Relaxed structures: Cmmm Ta5B6(010) on Pmn21 Cu3PSe4(110)

6 cells of Ta5B6(010) on 1 of Cu3PSe4(110), with [100] along [001]; the film is strained by +2.8% and +1.2% in the plane and −0.8% along its normal. The learned potential PET-MAD placed the film on the substrate, for up to three pairs of terminations. DFT then relaxed up to 6 Å on each side of the interface, with the rest of the substrate held and the rest of the film rigid, and the same atoms of each slab alone.

The interface (72 B, 30 Cu, 10 P, 40 Se and 60 Ta atoms), relaxed in r2SCAN+rVV10:
212
Lattice="6.3565 0 0 0 10.12 0 0 0 60.48" pbc="T T F"
Se 2.451 2.02 6.985
Se 5.594 4.546 7.493
Cu 0.304 2.481 7.831
Cu 3.431 3.85 8.048
Se 2.476 8.785 8.113
Se 5.495 0.533 8.385
P 3.223 0.705 8.614
Cu 0.409 8.815 9.137
P 6.345 5.101 9.507
Se 2.247 5.24 9.47
Cu 3.088 7.408 9.902
Se 5.468 7.13 10.011
Cu 0.092 1.408 10.42
Se 2.476 1.42 10.657
Cu 3.229 3.7 11.025
Se 5.627 3.617 11.052
Se 2.4 7.93 12.079
Cu 0.023 8 12.056
Cu 3.27 0.001 12.415
Se 5.634 0.132 12.398
Cu 0.092 4.429 13.142
Se 2.456 4.43 13.275
P 3.2 6.547 13.67
Se 5.466 6.517 13.704
P 0.021 0.818 14.439
Se 2.288 0.848 14.405
Se 5.634 2.935 14.834
Cu 3.27 2.936 14.967
Se 2.456 7.233 15.711
Cu 0.092 7.365 15.693
Se 5.578 9.556 16.03
Cu 3.18 9.517 16.074
Cu 0.001 3.613 17.045
Se 2.4 3.575 17.09
Cu 3.27 5.765 17.426
Se 5.634 5.897 17.409
Cu 0.092 0.074 18.153
Se 2.456 0.075 18.285
P 3.2 2.192 18.68
Se 5.466 2.162 18.715
P 0.021 6.583 19.45
Se 2.288 6.613 19.416
Se 5.634 8.7 19.845
Cu 3.27 8.701 19.978
Se 2.456 2.878 20.721
Cu 0.092 3.009 20.704
Se 5.578 5.2 21.041
Cu 3.18 5.162 21.085
Se 2.4 9.339 22.1
Cu 0.001 9.377 22.056
Cu 3.27 1.41 22.437
Se 5.634 1.542 22.419
Cu 0.092 5.838 23.163
Se 2.456 5.84 23.296
Se 5.466 7.926 23.725
P 3.2 7.956 23.691
Se 2.288 2.257 24.426
P 0.021 2.228 24.46
Se 5.634 4.344 24.856
Cu 3.27 4.345 24.988
Se 2.456 8.642 25.732
Cu 0.092 8.774 25.715
Se 5.603 0.857 26.116
Cu 3.188 0.826 26.158
Cu 0.116 4.943 27.052
Se 2.486 4.964 27.125
Se 5.58 7.195 27.28
Cu 3.196 7.183 27.513
Cu 0.436 1.856 27.883
Se 2.649 1.502 28.544
Se 5.571 3.638 28.815
P 3.279 3.695 28.854
P 6.068 8.475 29.063
Se 2.012 8.564 29.076
Se 5.051 6.852 30.613
Se 1.856 5.272 30.71
Cu 2.871 0.848 30.961
Se 6.079 0.922 31.098
Cu 5.931 4.423 31.062
Cu 2.769 7.699 31.101
B 1.343 0.959 32.382
B 4.456 0.957 32.36
B 1.28 4.305 32.356
B 4.452 4.288 32.441
B 4.469 7.748 32.353
B 1.277 7.775 32.473
Ta 2.917 2.657 33.227
Ta 6.052 2.662 33.222
Ta 2.881 5.966 33.219
Ta 6.074 6.095 33.218
Ta 2.889 9.409 33.236
Ta 6.107 9.382 33.254
B 1.295 0.975 34.089
B 4.508 0.956 34.079
B 4.511 4.342 34.132
B 1.313 4.361 34.084
B 4.497 7.686 34.086
B 1.335 7.708 34.158
B 2.912 0.982 35.06
B 6.089 0.955 35.088
B 2.913 4.333 35.091
B 6.096 4.364 35.094
B 2.92 7.69 35.092
B 6.094 7.704 35.108
Ta 4.505 2.646 35.789
Ta 1.317 2.656 35.78
Ta 1.331 6.021 35.804
Ta 4.511 6.024 35.799
Ta 1.328 9.407 35.798
Ta 4.496 9.393 35.782
Ta 2.914 0.966 37.592
Ta 6.092 0.966 37.592
Ta 2.914 4.339 37.592
Ta 6.092 4.339 37.592
Ta 2.914 7.713 37.592
Ta 6.092 7.713 37.592
B 1.325 2.653 38.306
B 4.503 2.653 38.306
B 1.325 6.026 38.306
B 4.503 6.026 38.306
B 1.325 9.399 38.306
B 4.503 9.399 38.306
B 2.914 2.653 39.369
B 6.092 2.653 39.369
B 2.914 6.026 39.369
B 6.092 6.026 39.369
B 2.914 9.399 39.369
B 6.092 9.399 39.369
Ta 1.325 0.966 40.083
Ta 4.503 0.966 40.083
Ta 1.325 4.339 40.083
Ta 4.503 4.339 40.083
Ta 1.325 7.713 40.083
Ta 4.503 7.713 40.083
Ta 2.914 2.653 41.881
Ta 6.093 2.653 41.881
Ta 2.914 6.026 41.881
Ta 6.093 6.026 41.881
Ta 2.914 9.399 41.881
Ta 6.093 9.399 41.881
B 1.325 0.966 42.583
B 4.503 0.966 42.583
B 1.325 4.339 42.583
B 4.503 4.339 42.583
B 1.325 7.712 42.583
B 4.503 7.712 42.583
B 2.914 0.966 43.554
B 6.092 0.966 43.554
B 2.914 4.339 43.554
B 6.092 4.339 43.554
B 2.914 7.713 43.554
B 6.092 7.713 43.554
Ta 1.325 2.652 44.444
Ta 4.503 2.652 44.444
Ta 1.325 6.025 44.444
Ta 4.503 6.025 44.444
Ta 1.325 9.399 44.444
Ta 4.503 9.399 44.444
B 2.914 0.966 45.334
B 6.092 0.966 45.334
B 2.914 4.339 45.334
B 6.092 4.339 45.334
B 2.914 7.713 45.334
B 6.092 7.713 45.334
B 1.324 0.966 46.305
B 4.503 0.966 46.305
B 1.324 4.339 46.305
B 4.503 4.339 46.305
B 1.324 7.713 46.305
B 4.503 7.713 46.305
Ta 2.914 2.653 47.007
Ta 6.092 2.653 47.007
Ta 2.914 6.026 47.007
Ta 6.092 6.026 47.007
Ta 2.914 9.399 47.007
Ta 6.092 9.399 47.007
Ta 1.325 0.963 48.8
Ta 4.503 0.963 48.8
Ta 1.325 4.337 48.8
Ta 4.503 4.337 48.8
Ta 1.325 7.71 48.8
Ta 4.503 7.71 48.8
B 2.914 2.65 49.501
B 6.092 2.65 49.501
B 2.914 6.023 49.501
B 6.092 6.023 49.501
B 2.914 9.396 49.501
B 6.092 9.396 49.501
B 1.325 2.649 50.59
B 4.503 2.649 50.59
B 1.325 6.022 50.59
B 4.503 6.022 50.59
B 1.325 9.396 50.59
B 4.503 9.396 50.59
Ta 2.915 0.962 51.245
Ta 6.093 0.962 51.245
Ta 2.915 4.335 51.245
Ta 6.093 4.335 51.245
Ta 2.915 7.709 51.245
Ta 6.093 7.709 51.245
Ta 1.327 2.648 53.149
Ta 4.505 2.648 53.149
Ta 1.327 6.021 53.149
Ta 4.505 6.021 53.149
Ta 1.327 9.395 53.149
Ta 4.505 9.395 53.149
B 2.916 0.961 53.512
B 6.094 0.961 53.512
B 2.916 4.334 53.512
B 6.094 4.334 53.512
B 2.916 7.707 53.512
B 6.094 7.707 53.512

The strained slab of Cmmm Ta5B6(010) alone (72 B and 60 Ta atoms), relaxed in r2SCAN+rVV10:
132
Lattice="6.3565 0 0 0 10.12 0 0 0 34.56" pbc="T T F"
B 1.331 0.969 6.732
B 4.51 0.969 6.732
B 1.331 4.342 6.732
B 4.51 4.342 6.732
B 1.331 7.715 6.732
B 4.51 7.715 6.732
Ta 2.918 2.656 7.462
Ta 6.097 2.656 7.462
Ta 2.918 6.029 7.462
Ta 6.097 6.029 7.462
Ta 2.918 9.402 7.462
Ta 6.097 9.402 7.462
B 1.33 0.969 8.434
B 4.508 0.969 8.434
B 1.33 4.342 8.434
B 4.508 4.342 8.434
B 1.33 7.715 8.434
B 4.508 7.715 8.434
B 2.919 0.969 9.399
B 6.098 0.969 9.399
B 2.919 4.343 9.399
B 6.098 4.343 9.399
B 2.919 7.716 9.399
B 6.098 7.716 9.399
Ta 1.33 2.656 10.1
Ta 4.508 2.656 10.1
Ta 1.33 6.029 10.1
Ta 4.508 6.029 10.1
Ta 1.33 9.402 10.1
Ta 4.508 9.402 10.1
Ta 2.919 0.969 11.895
Ta 6.097 0.969 11.895
Ta 2.919 4.343 11.895
Ta 6.097 4.343 11.895
Ta 2.919 7.716 11.895
Ta 6.097 7.716 11.895
B 1.33 2.656 12.61
B 4.508 2.656 12.61
B 1.33 6.029 12.61
B 4.508 6.029 12.61
B 1.33 9.403 12.61
B 4.508 9.403 12.61
B 2.919 2.656 13.673
B 6.097 2.656 13.673
B 2.919 6.029 13.673
B 6.097 6.029 13.673
B 2.919 9.403 13.673
B 6.097 9.403 13.673
Ta 1.33 0.97 14.386
Ta 4.508 0.97 14.386
Ta 1.33 4.343 14.386
Ta 4.508 4.343 14.386
Ta 1.33 7.716 14.386
Ta 4.508 7.716 14.386
Ta 2.919 2.656 16.185
Ta 6.098 2.656 16.185
Ta 2.919 6.029 16.185
Ta 6.098 6.029 16.185
Ta 2.919 9.403 16.185
Ta 6.098 9.403 16.185
B 1.33 0.969 16.887
B 4.508 0.969 16.887
B 1.33 4.342 16.887
B 4.508 4.342 16.887
B 1.33 7.716 16.887
B 4.508 7.716 16.887
B 2.919 0.969 17.858
B 6.097 0.969 17.858
B 2.919 4.343 17.858
B 6.097 4.343 17.858
B 2.919 7.716 17.858
B 6.097 7.716 17.858
Ta 1.33 2.655 18.748
Ta 4.508 2.655 18.748
Ta 1.33 6.029 18.748
Ta 4.508 6.029 18.748
Ta 1.33 9.402 18.748
Ta 4.508 9.402 18.748
B 2.919 0.969 19.638
B 6.097 0.969 19.638
B 2.919 4.343 19.638
B 6.097 4.343 19.638
B 2.919 7.716 19.638
B 6.097 7.716 19.638
B 1.33 0.969 20.608
B 4.508 0.969 20.608
B 1.33 4.343 20.608
B 4.508 4.343 20.608
B 1.33 7.716 20.608
B 4.508 7.716 20.608
Ta 2.919 2.656 21.31
Ta 6.097 2.656 21.31
Ta 2.919 6.029 21.31
Ta 6.097 6.029 21.31
Ta 2.919 9.403 21.31
Ta 6.097 9.403 21.31
Ta 1.33 0.967 23.104
Ta 4.508 0.967 23.104
Ta 1.33 4.34 23.104
Ta 4.508 4.34 23.104
Ta 1.33 7.713 23.104
Ta 4.508 7.713 23.104
B 2.919 2.653 23.804
B 6.097 2.653 23.804
B 2.919 6.026 23.804
B 6.097 6.026 23.804
B 2.919 9.4 23.804
B 6.097 9.4 23.804
B 1.33 2.652 24.894
B 4.508 2.652 24.894
B 1.33 6.026 24.894
B 4.508 6.026 24.894
B 1.33 9.399 24.894
B 4.508 9.399 24.894
Ta 2.92 0.965 25.549
Ta 6.099 0.965 25.549
Ta 2.92 4.339 25.549
Ta 6.099 4.339 25.549
Ta 2.92 7.712 25.549
Ta 6.099 7.712 25.549
Ta 1.332 2.651 27.452
Ta 4.511 2.651 27.452
Ta 1.332 6.025 27.452
Ta 4.511 6.025 27.452
Ta 1.332 9.398 27.452
Ta 4.511 9.398 27.452
B 2.921 0.964 27.815
B 6.1 0.964 27.815
B 2.921 4.338 27.815
B 6.1 4.338 27.815
B 2.921 7.711 27.815
B 6.1 7.711 27.815

The interface (72 B, 30 Cu, 10 P, 40 Se and 60 Ta atoms), relaxed in r2SCAN+rVV10:
212
Lattice="6.3565 0 0 0 10.12 0 0 0 60.48" pbc="T T F"
Se 2.451 2.02 7.191
Se 5.594 4.546 7.699
Cu 0.304 2.481 8.037
Cu 3.431 3.85 8.254
Se 2.476 8.785 8.319
Se 5.495 0.533 8.591
P 3.223 0.705 8.82
Cu 0.409 8.815 9.343
P 6.345 5.101 9.713
Se 2.247 5.24 9.676
Cu 3.088 7.408 10.108
Se 5.468 7.13 10.217
Cu 0.092 1.408 10.626
Se 2.476 1.42 10.863
Cu 3.229 3.7 11.232
Se 5.627 3.617 11.258
Se 2.4 7.93 12.285
Cu 0.023 8 12.262
Cu 3.27 0.001 12.622
Se 5.634 0.132 12.604
Cu 0.092 4.429 13.348
Se 2.456 4.43 13.481
P 3.2 6.547 13.876
Se 5.466 6.517 13.91
P 0.021 0.818 14.645
Se 2.288 0.848 14.611
Se 5.634 2.935 15.04
Cu 3.27 2.936 15.173
Se 2.456 7.233 15.917
Cu 0.092 7.365 15.899
Se 5.578 9.556 16.236
Cu 3.18 9.517 16.28
Cu 0.001 3.613 17.252
Se 2.4 3.575 17.296
Cu 3.27 5.765 17.632
Se 5.634 5.897 17.615
Cu 0.092 0.074 18.359
Se 2.456 0.075 18.491
P 3.2 2.192 18.886
Se 5.466 2.162 18.921
Se 2.288 6.613 19.622
P 0.021 6.583 19.656
Se 5.634 8.7 20.051
Cu 3.27 8.701 20.184
Se 2.456 2.878 20.927
Cu 0.092 3.009 20.91
Se 5.578 5.2 21.247
Cu 3.18 5.162 21.291
Se 2.4 9.339 22.306
Cu 0.001 9.377 22.262
Cu 3.27 1.41 22.643
Se 5.634 1.542 22.625
Cu 0.092 5.838 23.369
Se 2.456 5.84 23.502
Se 5.466 7.926 23.931
P 3.2 7.956 23.897
Se 2.288 2.257 24.632
P 0.021 2.228 24.667
Se 5.634 4.344 25.062
Cu 3.27 4.345 25.194
Se 2.456 8.642 25.938
Cu 0.092 8.774 25.921
Cu 3.209 0.799 26.288
Se 5.606 0.83 26.251
Se 2.366 5.121 27.25
Cu 3.606 7.075 27.394
Cu 0.141 5.827 27.766
Cu 0.363 1.802 28.091
Se 5.596 7.908 28.167
Se 2.647 1.539 28.519
Se 5.506 3.834 28.522
P 3.195 3.742 28.904
Se 2.372 8.438 29.889
Se 5.78 1.022 30.115
Cu 3.54 0.305 30.619
Cu 4.897 8.075 30.585
Cu 5.958 3.465 30.898
Se 1.196 5.451 31.009
Se 4.316 5.556 31.006
P 0.57 9.338 30.976
B 4.327 3.439 32.5
B 1.165 3.459 32.475
B 4.37 6.918 32.513
B 1.166 0.12 32.561
B 4.294 0.126 32.552
B 1.147 6.861 32.557
Ta 5.915 1.769 32.884
Ta 2.761 8.558 32.878
Ta 2.745 1.823 32.976
Ta 2.758 5.176 33.029
Ta 5.918 5.172 33.062
Ta 5.924 8.528 33.072
Ta 1.154 0.089 34.845
Ta 1.142 3.49 34.844
Ta 4.324 0.099 34.86
Ta 4.333 3.489 34.854
Ta 1.157 6.836 34.871
Ta 4.318 6.844 34.863
B 2.737 1.788 35.497
B 5.919 1.784 35.497
B 2.74 5.154 35.525
B 5.916 5.167 35.526
B 2.738 8.539 35.495
B 5.921 8.537 35.539
B 1.145 1.784 36.505
B 4.328 1.785 36.511
B 1.148 5.16 36.518
B 4.326 5.161 36.519
B 1.152 8.548 36.516
B 4.322 8.544 36.516
Ta 2.735 0.109 37.409
Ta 5.915 0.11 37.409
Ta 2.738 3.468 37.406
Ta 5.917 3.471 37.408
Ta 2.738 6.85 37.419
Ta 5.915 6.852 37.412
B 1.146 1.79 38.29
B 4.324 1.79 38.29
B 1.146 5.163 38.29
B 4.324 5.163 38.29
B 1.146 8.536 38.29
B 4.324 8.536 38.29
B 2.735 1.79 39.261
B 5.913 1.79 39.261
B 2.735 5.163 39.261
B 5.913 5.163 39.261
B 2.735 8.536 39.261
B 5.913 8.536 39.261
Ta 1.146 0.103 39.962
Ta 4.324 0.103 39.962
Ta 1.146 3.476 39.962
Ta 4.324 3.476 39.962
Ta 1.146 6.85 39.962
Ta 4.324 6.85 39.962
Ta 2.736 1.79 41.761
Ta 5.914 1.79 41.761
Ta 2.736 5.163 41.761
Ta 5.914 5.163 41.761
Ta 2.736 8.536 41.761
Ta 5.914 8.536 41.761
B 1.146 0.103 42.475
B 4.324 0.103 42.475
B 1.146 3.476 42.475
B 4.324 3.476 42.475
B 1.146 6.85 42.475
B 4.324 6.85 42.475
B 2.735 0.103 43.538
B 5.913 0.103 43.538
B 2.735 3.477 43.538
B 5.913 3.477 43.538
B 2.735 6.85 43.538
B 5.913 6.85 43.538
Ta 1.147 1.79 44.252
Ta 4.325 1.79 44.252
Ta 1.147 5.163 44.252
Ta 4.325 5.163 44.252
Ta 1.147 8.536 44.252
Ta 4.325 8.536 44.252
Ta 2.736 0.103 46.05
Ta 5.914 0.103 46.05
Ta 2.736 3.476 46.05
Ta 5.914 3.476 46.05
Ta 2.736 6.85 46.05
Ta 5.914 6.85 46.05
B 1.147 1.789 46.753
B 4.325 1.789 46.753
B 1.147 5.163 46.753
B 4.325 5.163 46.753
B 1.147 8.536 46.753
B 4.325 8.536 46.753
B 2.736 1.79 47.724
B 5.914 1.79 47.724
B 2.736 5.163 47.724
B 5.914 5.163 47.724
B 2.736 8.536 47.724
B 5.914 8.536 47.724
Ta 1.146 0.102 48.613
Ta 4.324 0.102 48.613
Ta 1.146 3.476 48.613
Ta 4.324 3.476 48.613
Ta 1.146 6.849 48.613
Ta 4.324 6.849 48.613
B 2.735 1.788 49.488
B 5.914 1.788 49.488
B 2.735 5.162 49.488
B 5.914 5.162 49.488
B 2.735 8.535 49.488
B 5.914 8.535 49.488
B 1.147 1.788 50.498
B 4.326 1.788 50.498
B 1.147 5.161 50.498
B 4.326 5.161 50.498
B 1.147 8.535 50.498
B 4.326 8.535 50.498
Ta 2.738 0.102 51.132
Ta 5.916 0.102 51.132
Ta 2.738 3.475 51.132
Ta 5.916 3.475 51.132
Ta 2.738 6.849 51.132
Ta 5.916 6.849 51.132
Ta 1.15 1.788 53.033
Ta 4.329 1.788 53.033
Ta 1.15 5.161 53.033
Ta 4.329 5.161 53.033
Ta 1.15 8.534 53.033
Ta 4.329 8.534 53.033
B 2.74 0.101 53.395
B 5.918 0.101 53.395
B 2.74 3.474 53.395
B 5.918 3.474 53.395
B 2.74 6.848 53.395
B 5.918 6.848 53.395

The strained slab of Cmmm Ta5B6(010) alone (72 B and 60 Ta atoms), relaxed in r2SCAN+rVV10:
132
Lattice="6.3565 0 0 0 10.12 0 0 0 34.56" pbc="T T F"
B 1.044 0.02 6.806
B 4.222 0.02 6.806
B 1.044 3.393 6.806
B 4.222 3.393 6.806
B 1.044 6.767 6.806
B 4.222 6.767 6.806
Ta 2.633 1.707 7.232
Ta 5.811 1.707 7.232
Ta 2.633 5.08 7.232
Ta 5.811 5.08 7.232
Ta 2.633 8.453 7.232
Ta 5.811 8.453 7.232
Ta 1.044 0.02 9.138
Ta 4.222 0.02 9.138
Ta 1.044 3.394 9.138
Ta 4.222 3.394 9.138
Ta 1.044 6.767 9.138
Ta 4.222 6.767 9.138
B 2.633 1.707 9.766
B 5.811 1.707 9.766
B 2.633 5.08 9.766
B 5.811 5.08 9.766
B 2.633 8.454 9.766
B 5.811 8.454 9.766
B 1.044 1.707 10.781
B 4.222 1.707 10.781
B 1.044 5.08 10.781
B 4.222 5.08 10.781
B 1.044 8.454 10.781
B 4.222 8.454 10.781
Ta 2.633 0.02 11.677
Ta 5.811 0.02 11.677
Ta 2.633 3.394 11.677
Ta 5.811 3.393 11.677
Ta 2.633 6.767 11.677
Ta 5.811 6.767 11.677
B 1.043 1.707 12.557
B 4.222 1.707 12.557
B 1.043 5.08 12.557
B 4.222 5.08 12.557
B 1.043 8.454 12.557
B 4.222 8.454 12.557
B 2.632 1.707 13.528
B 5.811 1.707 13.528
B 2.632 5.08 13.528
B 5.811 5.08 13.528
B 2.632 8.454 13.528
B 5.811 8.454 13.528
Ta 1.044 0.021 14.23
Ta 4.222 0.021 14.23
Ta 1.044 3.394 14.23
Ta 4.222 3.394 14.23
Ta 1.044 6.767 14.23
Ta 4.222 6.767 14.23
Ta 2.633 1.707 16.028
Ta 5.811 1.707 16.028
Ta 2.633 5.08 16.028
Ta 5.811 5.08 16.028
Ta 2.633 8.454 16.028
Ta 5.811 8.454 16.028
B 1.044 0.02 16.743
B 4.222 0.02 16.743
B 1.044 3.394 16.743
B 4.222 3.394 16.743
B 1.044 6.767 16.743
B 4.222 6.767 16.743
B 2.633 0.021 17.806
B 5.811 0.021 17.806
B 2.633 3.394 17.806
B 5.811 3.394 17.806
B 2.633 6.767 17.806
B 5.811 6.767 17.806
Ta 1.044 1.707 18.52
Ta 4.222 1.707 18.52
Ta 1.044 5.08 18.52
Ta 4.222 5.08 18.52
Ta 1.044 8.454 18.52
Ta 4.222 8.454 18.52
Ta 2.633 0.02 20.318
Ta 5.812 0.02 20.318
Ta 2.633 3.394 20.318
Ta 5.812 3.394 20.318
Ta 2.633 6.767 20.318
Ta 5.812 6.767 20.318
B 1.044 1.707 21.02
B 4.222 1.707 21.02
B 1.044 5.08 21.02
B 4.222 5.08 21.02
B 1.044 8.453 21.02
B 4.222 8.453 21.02
B 2.633 1.707 21.991
B 5.811 1.707 21.991
B 2.633 5.08 21.991
B 5.811 5.08 21.991
B 2.633 8.454 21.991
B 5.811 8.454 21.991
Ta 1.044 0.02 22.881
Ta 4.222 0.02 22.881
Ta 1.044 3.393 22.881
Ta 4.222 3.393 22.881
Ta 1.044 6.766 22.881
Ta 4.222 6.766 22.881
B 2.633 1.706 23.755
B 5.811 1.706 23.755
B 2.633 5.079 23.755
B 5.811 5.079 23.755
B 2.633 8.452 23.755
B 5.811 8.452 23.755
B 1.045 1.706 24.766
B 4.223 1.706 24.766
B 1.045 5.079 24.766
B 4.223 5.079 24.766
B 1.045 8.452 24.766
B 4.223 8.452 24.766
Ta 2.635 0.019 25.4
Ta 5.814 0.019 25.4
Ta 2.635 3.393 25.4
Ta 5.814 3.393 25.4
Ta 2.635 6.766 25.4
Ta 5.814 6.766 25.4
Ta 1.048 1.705 27.301
Ta 4.226 1.705 27.301
Ta 1.048 5.078 27.301
Ta 4.226 5.078 27.301
Ta 1.048 8.452 27.301
Ta 4.226 8.452 27.301
B 2.637 0.018 27.662
B 5.815 0.018 27.662
B 2.637 3.392 27.662
B 5.815 3.392 27.662
B 2.637 6.765 27.662
B 5.815 6.765 27.662

The interface (72 B, 30 Cu, 10 P, 40 Se and 60 Ta atoms), relaxed in r2SCAN+rVV10:
212
Lattice="6.3565 0 0 0 10.12 0 0 0 60.48" pbc="T T F"
Se 2.451 2.02 6.898
Se 5.594 4.546 7.406
Cu 0.304 2.481 7.744
Cu 3.431 3.85 7.961
Se 2.476 8.785 8.026
Se 5.495 0.533 8.298
P 3.223 0.705 8.527
Cu 0.409 8.815 9.05
P 6.345 5.101 9.42
Se 2.247 5.24 9.383
Cu 3.088 7.408 9.815
Se 5.468 7.13 9.924
Cu 0.092 1.408 10.333
Se 2.476 1.42 10.57
Cu 3.229 3.7 10.938
Se 5.627 3.617 10.965
Se 2.4 7.93 11.992
Cu 0.023 8 11.969
Cu 3.27 0.001 12.329
Se 5.634 0.132 12.311
Cu 0.092 4.429 13.055
Se 2.456 4.43 13.188
P 3.2 6.547 13.583
Se 5.466 6.517 13.617
Se 2.288 0.848 14.318
P 0.021 0.818 14.352
Se 5.634 2.935 14.747
Cu 3.27 2.936 14.88
Se 2.456 7.233 15.624
Cu 0.092 7.365 15.606
Se 5.578 9.556 15.943
Cu 3.18 9.517 15.987
Cu 0.001 3.613 16.959
Se 2.4 3.575 17.003
Cu 3.27 5.765 17.339
Se 5.634 5.897 17.322
Cu 0.092 0.074 18.066
Se 2.456 0.075 18.198
P 3.2 2.192 18.594
Se 5.466 2.162 18.628
Se 2.288 6.613 19.329
P 0.021 6.583 19.363
Se 5.634 8.7 19.758
Cu 3.27 8.701 19.891
Se 2.456 2.878 20.635
Cu 0.092 3.009 20.617
Cu 3.18 5.162 20.998
Se 5.578 5.2 20.954
Se 2.4 9.339 22.013
Cu 0.001 9.377 21.969
Cu 3.27 1.41 22.35
Se 5.634 1.542 22.333
Cu 0.092 5.838 23.076
Se 2.456 5.84 23.209
Se 5.466 7.926 23.638
P 3.2 7.956 23.604
Se 2.288 2.257 24.339
P 0.021 2.228 24.373
Se 5.634 4.344 24.769
Cu 3.27 4.345 24.901
Se 2.456 8.642 25.645
Cu 0.092 8.774 25.628
Cu 3.213 0.808 26.033
Se 5.609 0.849 26.036
Cu 0.014 4.962 26.99
Se 2.385 4.944 27.058
Se 5.603 7.235 27.191
Cu 3.259 7.101 27.352
Cu 0.015 1.358 28.342
Se 2.41 1.441 28.298
Se 5.407 3.491 28.701
P 3.095 3.557 28.768
Se 2.14 8.534 28.863
P 6.328 7.826 29.261
Se 5.447 9.809 29.858
Cu 2.556 0.847 30.703
Cu 4.2 2.86 30.776
Se 1.05 5.456 30.85
Se 4.301 5.913 30.877
Cu 2.587 7.725 30.936
B 4.191 0.977 32.288
B 4.231 4.297 32.335
B 1.081 0.938 32.372
B 1.052 4.23 32.396
B 1.044 7.747 32.416
B 4.213 7.692 32.367
Ta 5.812 9.408 32.662
Ta 2.625 2.602 32.896
Ta 5.844 2.586 32.873
Ta 2.627 5.959 32.921
Ta 5.849 6.019 32.899
Ta 2.622 9.388 32.898
Ta 1.048 0.93 34.731
Ta 4.237 0.94 34.693
Ta 1.052 4.293 34.729
Ta 4.235 4.308 34.713
Ta 1.048 7.677 34.744
Ta 4.236 7.677 34.71
B 2.645 2.612 35.383
B 5.815 2.615 35.38
B 2.643 5.989 35.399
B 5.82 5.985 35.401
B 2.645 9.368 35.384
B 5.818 9.369 35.375
B 1.052 2.614 36.498
B 4.231 2.611 36.484
B 1.052 5.983 36.495
B 4.231 5.99 36.483
B 1.046 9.369 36.499
B 4.237 9.367 36.48
Ta 2.644 0.926 37.19
Ta 5.816 0.926 37.2
Ta 2.645 4.299 37.199
Ta 5.819 4.296 37.205
Ta 2.643 7.681 37.193
Ta 5.818 7.683 37.2
Ta 1.052 2.614 38.995
Ta 4.231 2.614 38.995
Ta 1.052 5.988 38.995
Ta 4.231 5.988 38.995
Ta 1.052 9.361 38.995
Ta 4.231 9.361 38.995
B 2.641 0.927 39.698
B 5.819 0.927 39.698
B 2.641 4.301 39.698
B 5.819 4.301 39.698
B 2.641 7.674 39.698
B 5.819 7.674 39.698
B 1.052 0.928 40.669
B 4.23 0.928 40.669
B 1.052 4.301 40.669
B 4.23 4.301 40.669
B 1.052 7.674 40.669
B 4.23 7.674 40.669
Ta 2.641 2.614 41.558
Ta 5.819 2.614 41.558
Ta 2.641 5.987 41.558
Ta 5.819 5.987 41.558
Ta 2.641 9.36 41.558
Ta 5.819 9.36 41.558
B 1.052 0.928 42.448
B 4.23 0.928 42.448
B 1.052 4.301 42.448
B 4.23 4.301 42.448
B 1.052 7.674 42.448
B 4.23 7.674 42.448
B 2.641 0.928 43.419
B 5.819 0.928 43.419
B 2.641 4.301 43.419
B 5.819 4.301 43.419
B 2.641 7.674 43.419
B 5.819 7.674 43.419
Ta 1.052 2.615 44.121
Ta 4.23 2.615 44.121
Ta 1.052 5.988 44.121
Ta 4.23 5.988 44.121
Ta 1.052 9.361 44.121
Ta 4.23 9.361 44.121
Ta 2.641 0.928 45.919
Ta 5.819 0.928 45.919
Ta 2.641 4.301 45.919
Ta 5.819 4.301 45.919
Ta 2.641 7.674 45.919
Ta 5.819 7.674 45.919
B 1.052 2.614 46.634
B 4.23 2.614 46.634
B 1.052 5.988 46.634
B 4.23 5.988 46.634
B 1.052 9.361 46.634
B 4.23 9.361 46.634
B 2.641 2.615 47.697
B 5.819 2.615 47.697
B 2.641 5.988 47.697
B 5.819 5.988 47.697
B 2.641 9.361 47.697
B 5.819 9.361 47.697
Ta 1.052 0.928 48.411
Ta 4.23 0.928 48.411
Ta 1.052 4.301 48.411
Ta 4.23 4.301 48.411
Ta 1.052 7.675 48.411
Ta 4.23 7.675 48.411
Ta 2.642 2.613 50.216
Ta 5.82 2.613 50.216
Ta 2.642 5.986 50.216
Ta 5.82 5.986 50.216
Ta 2.642 9.36 50.216
Ta 5.82 9.36 50.216
B 1.051 0.926 50.918
B 4.229 0.926 50.918
B 1.051 4.3 50.918
B 4.229 4.3 50.918
B 1.051 7.673 50.918
B 4.229 7.673 50.918
B 2.64 0.924 51.865
B 5.818 0.924 51.865
B 2.64 4.297 51.865
B 5.818 4.297 51.865
B 2.64 7.67 51.865
B 5.818 7.67 51.865
Ta 1.052 2.609 52.847
Ta 4.23 2.609 52.847
Ta 1.052 5.983 52.847
Ta 4.23 5.983 52.847
Ta 1.052 9.356 52.847
Ta 4.23 9.356 52.847
B 2.645 0.926 53.561
B 5.823 0.926 53.561
B 2.645 4.3 53.561
B 5.823 4.3 53.561
B 2.645 7.673 53.561
B 5.823 7.673 53.561
